Relaxed point defects in ScWN3 (R3c)

Each is one defect in a periodic cell, named by the atoms that it adds and removes. Nearby atoms may have rearranged, and its site needn't be the most stable one. Unless it was free, the lattice is the bulk crystal's, which may come from another functional.

Sc in place of one N atom (N47Sc17W16, charge +6), loosely relaxed in r2SCAN:
80
Lattice="-5.3179 -9.2109 0 -10.6358 0 0 -5.3179 -3.0703 -9.438" pbc="T T T"
Sc -15.987 -12.243 -9.414
W -13.45 -10.54 -9.345
W -15.939 -6.374 -8.736
W -10.534 -6.071 -8.661
W -18.668 -10.75 -8.554
N -12.625 -9.28 -8.064
N -14.862 -10.98 -7.957
N -15.183 -4.682 -7.862
N -18.004 -9.152 -7.842
N -14.83 -7.521 -7.806
N -9.418 -7.35 -7.835
N -6.89 -6.423 -7.817
N -10.004 -4.551 -7.783
N -6.705 -2.922 -7.803
N -12.163 -2.791 -7.763
N -12.156 -6.559 -7.739
N -9.592 -10.956 -7.57
Sc -10.567 -9.015 -7.352
Sc -15.998 -9.234 -7.086
Sc -13.08 -4.683 -7.096
Sc -7.93 -4.652 -7.105
Sc -13.222 -10.804 -6.734
W -5.168 -3.464 -6.653
W -13.29 -7.732 -6.346
W -7.973 -7.677 -6.301
W -10.635 -3.033 -6.292
N -14.273 -9.186 -5.563
N -9.051 -8.933 -5.486
N -11.592 -8.323 -5.537
N -16.895 -7.954 -5.461
N -8.517 -6.093 -5.46
N -6.302 -4.334 -5.473
N -14.177 -3.489 -5.513
N -8.811 -3.156 -5.531
N -16.528 -10.728 -5.423
N -13.776 -6.26 -5.417
N -11.6 -4.364 -5.449
Sc -8.09 -10.764 -4.838
Sc -10.606 -6.145 -4.813
Sc -5.316 -6.133 -4.718
Sc -8.226 -1.452 -4.163
W -16.072 -9.148 -3.967
W -13.337 -4.502 -3.986
W -7.973 -4.507 -3.974
W -10.681 -9.1 -3.91
N -4.375 -1.409 -3.369
N -7.045 -9.487 -3.151
N -15.369 -7.618 -3.158
N -6.856 -5.791 -3.164
N -9.654 -4.828 -3.249
N -10.032 -7.594 -3.115
N -12.21 -5.937 -3.13
N -4.263 -4.875 -3.058
N -12.724 -3.003 -3.098
N -12.273 -9.449 -2.968
N -7.442 -3.014 -2.961
N -9.699 -1.194 -2.892
Sc -7.924 -7.573 -2.767
Sc -10.625 -3.057 -2.382
Sc -5.341 -3.04 -2.368
Sc -13.369 -7.667 -2.309
W -10.85 -6.118 -1.766
W -5.288 -6.098 -1.623
W -2.656 -1.546 -1.639
W -7.983 -1.506 -1.387
N -6.427 -7.51 -0.961
N -8.928 -6.246 -0.974
N -8.651 -9.102 -0.908
N -11.679 -7.387 -0.763
N -11.223 -4.544 -0.753
N -3.758 -2.804 -0.781
N -14.339 -6.454 -0.674
N -5.84 -4.602 -0.711
N -9.069 -2.845 -0.693
N -11.724 -1.8 -0.737
N -13.887 -9.141 -0.595
N -6.338 -1.822 -0.6
Sc -5.396 -9.22 -0.154
Sc -13.31 -4.617 -0.031
Sc -7.857 -4.512 -0.025

Sc in place of one N atom (N47Sc17W16, charge +3, atomic moments summing to 0.6 μB), loosely relaxed in r2SCAN:
80
Lattice="-5.3179 -9.2109 0 -10.6358 0 0 -5.3179 -3.0703 -9.438" pbc="T T T"
Sc -15.982 -12.234 -9.389
Sc -13.217 -7.675 -9.426
W -13.296 -10.718 -9.197
W -15.956 -6.302 -8.727
W -10.581 -6.082 -8.677
W -18.659 -10.739 -8.63
N -14.93 -11.011 -7.884
N -12.63 -9.193 -7.948
N -15.264 -4.614 -7.875
N -6.828 -2.896 -7.941
N -9.639 -10.962 -7.753
N -17.999 -9.167 -7.849
N -14.851 -7.483 -7.81
N -9.463 -7.387 -7.845
N -12.201 -6.456 -7.795
N -6.921 -6.427 -7.805
N -9.995 -4.565 -7.807
N -12.219 -2.817 -7.797
Sc -10.579 -9.07 -7.265
Sc -15.99 -9.209 -7.106
Sc -13.16 -4.652 -7.077
Sc -7.955 -4.651 -7.13
Sc -13.227 -10.804 -6.708
W -5.2 -3.362 -6.597
W -13.269 -7.725 -6.348
W -7.992 -7.685 -6.314
W -10.639 -3.002 -6.327
N -14.253 -9.148 -5.527
N -9.065 -8.995 -5.518
N -11.572 -8.09 -5.516
N -16.906 -7.956 -5.484
N -13.816 -6.197 -5.453
N -8.547 -6.117 -5.47
N -11.642 -4.364 -5.484
N -6.36 -4.317 -5.511
N -14.267 -3.389 -5.523
N -8.86 -3.194 -5.485
N -16.552 -10.718 -5.443
Sc -10.647 -6.134 -4.786
Sc -2.74 -1.558 -4.787
Sc -5.312 -6.112 -4.741
Sc -8.194 -1.496 -4.191
W -16.049 -9.134 -3.969
W -10.648 -9.123 -3.954
W -13.276 -4.575 -3.978
W -7.985 -4.538 -3.973
N -4.305 -1.362 -3.27
N -15.33 -7.614 -3.175
N -6.868 -5.847 -3.179
N -9.636 -4.86 -3.187
N -7.021 -9.461 -3.137
N -10.044 -7.622 -3.12
N -12.204 -5.903 -3.112
N -4.291 -4.866 -3.116
N -12.691 -3.028 -3.14
N -12.257 -9.461 -3.036
N -7.417 -3.054 -2.969
N -9.699 -1.221 -2.921
Sc -7.956 -7.568 -2.568
Sc -10.644 -3.054 -2.366
Sc -5.309 -3.044 -2.375
Sc -13.307 -7.659 -2.344
W -10.691 -6.126 -1.661
W -2.672 -1.548 -1.653
W -5.271 -6.09 -1.648
W -7.957 -1.532 -1.428
N -6.356 -7.493 -0.911
N -8.942 -6.339 -0.862
N -8.635 -9.178 -0.842
N -11.646 -7.406 -0.762
N -14.273 -6.423 -0.752
N -3.741 -2.865 -0.819
N -11.699 -1.809 -0.77
N -13.854 -9.151 -0.66
N -5.866 -4.611 -0.733
N -11.218 -4.534 -0.728
N -9.026 -2.847 -0.683
N -6.289 -1.804 -0.659
Sc -10.662 -0.041 -0.122
Sc -2.669 -4.604 -0.028

Sc in place of one W atom (N48Sc17W15, charge -3), loosely relaxed in r2SCAN:
80
Lattice="-5.3179 -9.2109 0 -10.6358 0 0 -5.3179 -3.0703 -9.438" pbc="T T T"
Sc -5.319 -3.07 -9.398
W -13.305 -10.764 -8.701
W -18.625 -10.725 -8.696
W -15.938 -6.139 -8.699
W -10.635 -6.137 -8.669
N -14.982 -10.991 -7.883
N -9.633 -10.942 -7.887
N -17.977 -9.167 -7.882
N -12.698 -9.182 -7.895
N -14.906 -7.479 -7.885
N -9.585 -7.465 -7.86
N -12.303 -6.387 -7.855
N -6.974 -6.402 -7.893
N -15.296 -4.603 -7.9
N -10.016 -4.577 -7.856
N -6.982 -2.874 -7.894
N -12.24 -2.842 -7.9
Sc -15.955 -9.207 -7.06
Sc -10.705 -9.219 -7.039
Sc -7.937 -4.646 -7.035
Sc -13.279 -4.545 -7.043
W -8.011 -7.709 -6.33
W -13.31 -7.629 -6.33
W -10.591 -3.076 -6.331
Sc -5.32 -3.069 -6.336
N -16.56 -10.718 -5.496
N -14.35 -8.985 -5.503
N -9.005 -9.021 -5.477
N -16.951 -7.939 -5.505
N -11.663 -7.847 -5.532
N -8.637 -6.176 -5.518
N -13.949 -6.115 -5.471
N -11.604 -4.397 -5.532
N -8.953 -3.288 -5.484
N -11.311 -10.512 -5.441
N -6.507 -4.539 -5.441
N -14.087 -3.375 -5.44
Sc -13.266 -10.703 -4.72
Sc -10.64 -6.134 -4.678
Sc -5.371 -6.139 -4.722
Sc -13.275 -1.578 -4.723
W -10.655 -9.31 -3.984
W -15.948 -9.211 -3.968
W -7.873 -4.581 -3.984
W -13.367 -4.529 -3.987
N -10.013 -7.651 -3.188
N -12.25 -5.924 -3.183
N -9.637 -4.848 -3.18
N -12.303 -9.451 -3.089
N -6.974 -9.477 -3.129
N -15.354 -7.647 -3.126
N -6.93 -5.936 -3.088
N -4.33 -4.849 -3.094
N -12.664 -3.036 -3.092
N -7.339 -3.033 -3.11
N -9.576 -1.303 -3.126
N -4.271 -1.338 -3.104
Sc -8.034 -7.688 -2.391
Sc -13.279 -7.621 -2.391
Sc -10.599 -3.106 -2.39
Sc -5.318 -3.071 -2.3
W -10.64 -6.135 -1.68
W -5.334 -6.16 -1.594
W -7.984 -1.513 -1.597
W -2.633 -1.538 -1.598
N -13.919 -9.179 -0.765
N -8.604 -9.187 -0.793
N -6.366 -7.471 -0.77
N -11.693 -7.444 -0.829
N -14.284 -6.389 -0.795
N -8.974 -6.407 -0.83
N -11.237 -4.569 -0.819
N -5.937 -4.588 -0.758
N -9.011 -2.859 -0.8
N -3.693 -2.854 -0.769
N -11.612 -1.778 -0.777
N -6.31 -1.784 -0.766
Sc -10.662 -9.182 -0.011
Sc -13.274 -4.604 -0.009
Sc -7.999 -4.632 -0.009

W in place of one N atom (N47Sc16W17, charge +5), relaxed in r2SCAN:
80
Lattice="-5.3179 -9.2109 0 -10.6358 0 0 -5.3179 -3.0703 -9.438" pbc="T T T"
W -13.273 -10.669 -9.413
Sc -7.988 -7.69 -9.414
Sc -13.237 -7.608 -9.434
W -15.963 -6.247 -8.682
W -18.661 -10.752 -8.624
W -10.592 -6.101 -8.645
N -15.046 -10.956 -7.891
N -12.606 -9.245 -7.926
N -6.947 -2.869 -7.884
N -9.683 -10.998 -7.795
N -18.053 -9.179 -7.816
N -14.849 -7.474 -7.836
N -9.505 -7.394 -7.803
N -12.233 -6.468 -7.772
N -6.932 -6.456 -7.773
N -15.353 -4.577 -7.817
N -10.016 -4.544 -7.827
N -12.245 -2.84 -7.796
Sc -10.55 -9.134 -7.161
Sc -16.034 -9.149 -7.093
Sc -13.229 -4.655 -7.093
Sc -7.991 -4.676 -7.097
W -13.366 -10.804 -6.962
W -5.224 -3.289 -6.466
W -13.222 -7.696 -6.328
W -7.983 -7.669 -6.285
W -10.692 -3.017 -6.332
N -14.205 -9.246 -5.635
N -8.839 -3.125 -5.621
N -9.065 -8.999 -5.465
N -11.594 -8.053 -5.455
N -16.939 -7.953 -5.452
N -11.698 -4.351 -5.471
N -6.389 -4.288 -5.453
N -14.291 -3.392 -5.46
N -16.561 -10.712 -5.449
N -13.83 -6.201 -5.448
N -8.55 -6.099 -5.444
Sc -8.018 -10.749 -4.755
Sc -10.638 -6.102 -4.769
Sc -15.938 -6.142 -4.747
Sc -7.982 -1.522 -4.305
W -15.948 -9.232 -3.963
W -13.274 -4.567 -3.962
W -10.592 -9.113 -3.914
W -7.955 -4.552 -3.946
N -15.315 -7.641 -3.217
N -6.878 -5.845 -3.162
N -9.659 -4.805 -3.218
N -4.259 -1.342 -3.212
N -6.939 -9.529 -3.138
N -10.013 -7.6 -3.093
N -12.2 -5.913 -3.106
N -4.298 -4.888 -3.092
N -12.699 -3.05 -3.086
N -12.208 -9.458 -3.015
N -7.382 -3.061 -2.968
N -9.577 -1.261 -2.989
Sc -7.891 -7.646 -2.794
Sc -13.313 -7.695 -2.362
Sc -10.608 -3.037 -2.352
Sc -5.298 -3.03 -2.351
W -10.755 -6.091 -1.668
W -5.228 -6.052 -1.66
W -2.652 -1.587 -1.628
W -7.959 -1.536 -1.456
N -6.34 -7.543 -0.978
N -8.646 -9.147 -0.897
N -8.919 -6.289 -0.92
N -3.718 -2.845 -0.76
N -13.849 -9.151 -0.682
N -11.667 -7.378 -0.737
N -14.29 -6.434 -0.743
N -5.86 -4.609 -0.723
N -11.22 -4.537 -0.718
N -9.044 -2.813 -0.67
N -11.679 -1.8 -0.74
N -6.296 -1.836 -0.668
Sc -10.701 -9.194 -0.007
Sc -10.616 -0.05 -0.041

W in place of one N atom (N47Sc16W17, charge +7), loosely relaxed in r2SCAN:
80
Lattice="-5.3179 -9.2109 0 -10.6358 0 0 -5.3179 -3.0703 -9.438" pbc="T T T"
W -15.964 -6.349 -8.726
W -18.685 -10.767 -8.581
W -10.562 -6.078 -8.649
N -12.607 -9.267 -7.961
N -15.072 -10.981 -7.889
N -18.075 -9.188 -7.807
N -14.839 -7.49 -7.824
N -9.447 -7.358 -7.809
N -6.901 -6.459 -7.77
N -15.268 -4.63 -7.83
N -10.03 -4.538 -7.801
N -12.25 -2.837 -7.778
N -9.705 -10.996 -7.704
N -12.189 -6.539 -7.745
N -6.875 -2.842 -7.738
Sc -10.534 -9.044 -7.247
Sc -16.065 -9.149 -7.071
Sc -13.143 -4.697 -7.085
Sc -7.974 -4.68 -7.087
W -13.414 -10.788 -6.999
W -5.152 -3.41 -6.566
W -13.219 -7.729 -6.339
W -7.989 -7.662 -6.274
W -10.681 -3.009 -6.309
N -14.248 -9.268 -5.685
N -8.825 -3.104 -5.602
N -9.071 -8.963 -5.454
N -11.597 -8.236 -5.452
N -6.354 -4.327 -5.482
N -14.246 -3.455 -5.481
N -16.576 -10.718 -5.434
N -16.934 -7.953 -5.433
N -13.781 -6.261 -5.427
N -8.535 -6.092 -5.435
N -11.676 -4.356 -5.447
Sc -8.055 -10.755 -4.775
Sc -10.615 -6.089 -4.771
Sc -15.926 -6.144 -4.742
Sc -8.028 -1.461 -4.288
W -15.991 -9.22 -3.961
W -13.274 -4.543 -3.961
W -7.937 -4.506 -3.965
W -10.602 -9.066 -3.869
N -9.644 -4.783 -3.252
N -4.299 -1.366 -3.27
N -15.34 -7.646 -3.196
N -6.853 -5.801 -3.166
N -6.963 -9.539 -3.127
N -9.987 -7.557 -3.069
N -12.193 -5.922 -3.102
N -4.269 -4.895 -3.073
N -12.719 -3.038 -3.066
N -12.207 -9.44 -2.967
N -7.38 -3.016 -2.978
N -9.585 -1.24 -2.988
Sc -7.853 -7.613 -2.892
Sc -10.599 -3.039 -2.392
Sc -5.297 -3.028 -2.356
Sc -13.351 -7.684 -2.34
W -10.806 -6.111 -1.698
W -5.239 -6.045 -1.662
W -2.64 -1.572 -1.613
W -7.971 -1.534 -1.446
N -6.393 -7.54 -1.003
N -8.667 -9.123 -0.898
N -8.929 -6.232 -0.91
N -13.867 -9.15 -0.652
N -11.686 -7.359 -0.721
N -14.328 -6.457 -0.71
N -5.84 -4.603 -0.715
N -11.233 -4.526 -0.739
N -9.062 -2.824 -0.687
N -3.728 -2.823 -0.748
N -11.691 -1.775 -0.717
N -6.326 -1.85 -0.63
Sc -15.951 -9.224 -0.113
Sc -10.728 -9.196 -0.014
W -8.015 -7.55 -0.035
Sc -2.685 -4.631 -0.001
Sc -7.878 -4.508 -0.015

W in place of one N atom (N47Sc16W17, charge +6, atomic moments summing to 0.7 μB), relaxed in r2SCAN:
80
Lattice="-5.3179 -9.2109 0 -10.6358 0 0 -5.3179 -3.0703 -9.438" pbc="T T T"
W -13.301 -10.645 -9.437
Sc -8.001 -7.695 -9.424
W -15.966 -6.306 -8.708
W -18.67 -10.759 -8.606
W -10.581 -6.089 -8.648
N -15.059 -10.96 -7.889
N -12.606 -9.255 -7.934
N -9.698 -10.999 -7.762
N -18.064 -9.186 -7.81
N -14.849 -7.48 -7.831
N -9.481 -7.379 -7.807
N -12.216 -6.498 -7.763
N -6.918 -6.462 -7.77
N -15.309 -4.605 -7.825
N -10.024 -4.539 -7.817
N -6.918 -2.859 -7.826
N -12.244 -2.837 -7.787
Sc -10.542 -9.091 -7.201
Sc -16.05 -9.15 -7.077
Sc -13.188 -4.676 -7.088
Sc -7.985 -4.68 -7.095
W -13.393 -10.804 -6.971
W -5.186 -3.359 -6.526
W -13.216 -7.716 -6.33
W -7.987 -7.666 -6.278
W -10.692 -3.013 -6.322
N -14.226 -9.253 -5.653
N -8.832 -3.116 -5.618
N -9.073 -8.986 -5.464
N -11.692 -4.353 -5.458
N -6.374 -4.31 -5.473
N -14.271 -3.422 -5.472
N -16.568 -10.716 -5.438
N -11.59 -8.115 -5.446
N -16.939 -7.954 -5.44
N -13.809 -6.229 -5.442
N -8.545 -6.096 -5.44
Sc -8.038 -10.751 -4.762
Sc -10.627 -6.094 -4.771
Sc -15.929 -6.142 -4.747
Sc -8.007 -1.495 -4.296
W -15.967 -9.227 -3.96
W -13.273 -4.556 -3.961
W -7.942 -4.533 -3.955
W -10.598 -9.086 -3.891
N -15.328 -7.643 -3.207
N -6.865 -5.824 -3.163
N -9.649 -4.798 -3.232
N -4.276 -1.353 -3.241
N -6.95 -9.535 -3.13
N -9.997 -7.582 -3.075
N -12.196 -5.916 -3.104
N -4.287 -4.89 -3.086
N -12.709 -3.046 -3.073
N -12.21 -9.447 -2.996
N -7.378 -3.04 -2.975
N -9.581 -1.252 -2.987
Sc -7.866 -7.632 -2.827
Sc -13.331 -7.688 -2.353
Sc -10.601 -3.038 -2.374
Sc -5.296 -3.026 -2.355
W -10.774 -6.098 -1.681
W -5.232 -6.048 -1.66
W -2.644 -1.58 -1.62
W -7.964 -1.536 -1.45
N -6.361 -7.542 -0.99
N -8.656 -9.135 -0.898
N -8.927 -6.258 -0.908
N -3.722 -2.833 -0.753
N -13.853 -9.151 -0.668
N -11.674 -7.367 -0.728
N -14.306 -6.445 -0.728
N -5.85 -4.606 -0.72
N -11.229 -4.528 -0.729
N -9.052 -2.82 -0.681
N -11.683 -1.787 -0.729
N -6.307 -1.842 -0.653
Sc -10.622 -0.03 -0.078
Sc -10.712 -9.195 -0.012
Sc -7.897 -4.523 -0.004

W in place of one N atom (N47Sc16W17, charge +8, atomic moments summing to 0.8 μB), loosely relaxed in r2SCAN:
80
Lattice="-5.3179 -9.2109 0 -10.6358 0 0 -5.3179 -3.0703 -9.438" pbc="T T T"
Sc -7.992 -7.688 -9.432
W -15.961 -6.366 -8.72
W -18.695 -10.745 -8.585
W -10.546 -6.073 -8.644
N -12.641 -9.311 -7.967
N -15.059 -10.94 -7.936
N -18.074 -9.194 -7.793
N -14.83 -7.489 -7.808
N -9.445 -7.369 -7.803
N -6.899 -6.466 -7.766
N -15.287 -4.63 -7.84
N -10.026 -4.537 -7.791
N -12.216 -2.832 -7.768
N -6.91 -2.813 -7.761
N -9.69 -10.994 -7.692
N -12.182 -6.565 -7.732
Sc -10.565 -9.055 -7.278
Sc -16.07 -9.118 -7.056
Sc -13.175 -4.718 -7.113
Sc -7.966 -4.667 -7.099
W -13.52 -10.818 -6.942
W -5.16 -3.403 -6.573
W -13.213 -7.728 -6.342
W -8.007 -7.656 -6.271
W -10.77 -3.026 -6.326
N -14.248 -9.296 -5.686
N -8.803 -3.065 -5.627
N -6.371 -4.3 -5.484
N -14.247 -3.467 -5.493
N -16.57 -10.724 -5.419
N -9.078 -8.957 -5.446
N -11.609 -8.279 -5.449
N -16.936 -7.948 -5.419
N -13.775 -6.267 -5.429
N -8.531 -6.086 -5.421
N -11.687 -4.365 -5.44
Sc -8.064 -10.754 -4.775
Sc -15.926 -6.133 -4.759
Sc -10.611 -6.1 -4.773
Sc -8.045 -1.432 -4.242
W -13.273 -4.537 -3.963
W -7.935 -4.491 -3.962
W -16.009 -9.208 -3.942
W -10.607 -9.075 -3.857
N -9.65 -4.777 -3.267
N -4.295 -1.378 -3.269
N -15.331 -7.625 -3.209
N -6.844 -5.777 -3.165
N -6.98 -9.528 -3.12
N -9.993 -7.553 -3.083
N -12.194 -5.919 -3.105
N -4.269 -4.884 -3.073
N -12.719 -3.04 -3.069
Sc -7.867 -7.584 -2.964
N -7.395 -3 -2.961
N -9.598 -1.22 -2.953
N -12.199 -9.444 -2.933
Sc -10.597 -3.041 -2.387
Sc -5.309 -3.022 -2.353
Sc -13.345 -7.69 -2.336
W -10.8 -6.118 -1.708
W -5.2 -6.017 -1.679
W -2.643 -1.569 -1.606
W -7.964 -1.541 -1.412
N -6.322 -7.562 -1.028
N -8.88 -6.262 -0.981
N -8.661 -9.132 -0.876
N -11.676 -7.356 -0.722
N -14.31 -6.453 -0.698
N -5.839 -4.608 -0.714
N -11.211 -4.541 -0.736
N -9.06 -2.825 -0.664
N -3.736 -2.824 -0.741
N -11.699 -1.807 -0.718
N -13.853 -9.146 -0.634
N -6.323 -1.856 -0.603
W -7.918 -7.544 -0.086
Sc -10.614 -0.064 -0.122
Sc -10.714 -9.189 -0.042
Sc -7.876 -4.524 -0.012

W in place of one Sc atom (N48Sc15W17, charge +3), loosely relaxed in r2SCAN:
80
Lattice="-5.3179 -9.2109 0 -10.6358 0 0 -5.3179 -3.0703 -9.438" pbc="T T T"
W -10.824 -12.211 -9.429
Sc -7.969 -7.649 -9.43
W -18.611 -10.75 -8.694
W -13.399 -10.68 -8.731
W -15.917 -6.139 -8.674
W -10.634 -6.144 -8.667
N -6.885 -2.899 -8.005
N -9.717 -11.038 -7.938
N -18.037 -9.215 -7.851
N -12.672 -9.202 -7.881
N -9.554 -7.445 -7.855
N -6.952 -6.389 -7.866
N -15.332 -4.553 -7.864
N -10.039 -4.567 -7.853
N -12.257 -2.851 -7.864
N -14.94 -11.016 -7.816
N -14.875 -7.437 -7.834
N -12.274 -6.431 -7.829
Sc -15.971 -9.188 -7.05
Sc -10.628 -9.21 -7.09
Sc -13.294 -4.624 -7.095
Sc -7.977 -4.608 -7.091
W -13.285 -7.68 -6.308
W -7.991 -7.668 -6.322
W -10.643 -3.084 -6.304
W -5.291 -3.072 -6.311
N -16.56 -10.733 -5.494
N -11.231 -10.722 -5.487
N -14.329 -9.007 -5.518
N -9.019 -8.982 -5.498
N -11.603 -7.965 -5.465
N -16.941 -7.942 -5.521
N -13.888 -6.135 -5.476
N -8.569 -6.111 -5.478
N -11.721 -4.394 -5.46
N -6.384 -4.357 -5.501
N -8.99 -3.351 -5.488
N -14.293 -3.34 -5.471
Sc -15.969 -6.139 -4.786
Sc -7.985 -10.726 -4.749
Sc -10.609 -6.146 -4.73
Sc -7.987 -1.551 -4.726
W -15.944 -9.201 -3.977
W -10.673 -9.175 -3.974
W -13.211 -4.598 -3.969
W -7.971 -4.603 -3.949
N -6.969 -9.479 -3.17
N -15.33 -7.63 -3.188
N -9.555 -1.309 -3.16
N -12.269 -9.485 -3.082
N -10.032 -7.656 -3.115
N -12.218 -5.913 -3.087
N -6.908 -5.913 -3.136
N -9.627 -4.881 -3.105
N -4.33 -4.865 -3.118
N -12.669 -3.071 -3.098
N -7.401 -3.033 -3.103
N -4.215 -1.31 -3.122
Sc -13.316 -7.7 -2.385
Sc -7.945 -7.649 -2.44
Sc -10.623 -3.037 -2.375
Sc -5.35 -3.017 -2.401
W -5.166 -5.998 -1.741
W -2.779 -1.464 -1.685
W -10.648 -6.139 -1.592
W -8.032 -1.552 -1.59
N -6.178 -7.685 -0.89
N -8.618 -9.177 -0.77
N -11.709 -7.461 -0.779
N -14.261 -6.393 -0.804
N -8.898 -6.442 -0.789
N -11.221 -4.567 -0.765
N -5.891 -4.596 -0.767
N -9.038 -2.865 -0.766
N -3.678 -2.811 -0.78
N -6.35 -1.812 -0.774
N -11.513 -1.544 -0.799
N -14.135 -9.226 -0.741
Sc -7.961 -4.6 -0.016
Sc -5.365 -0.04 -0.006
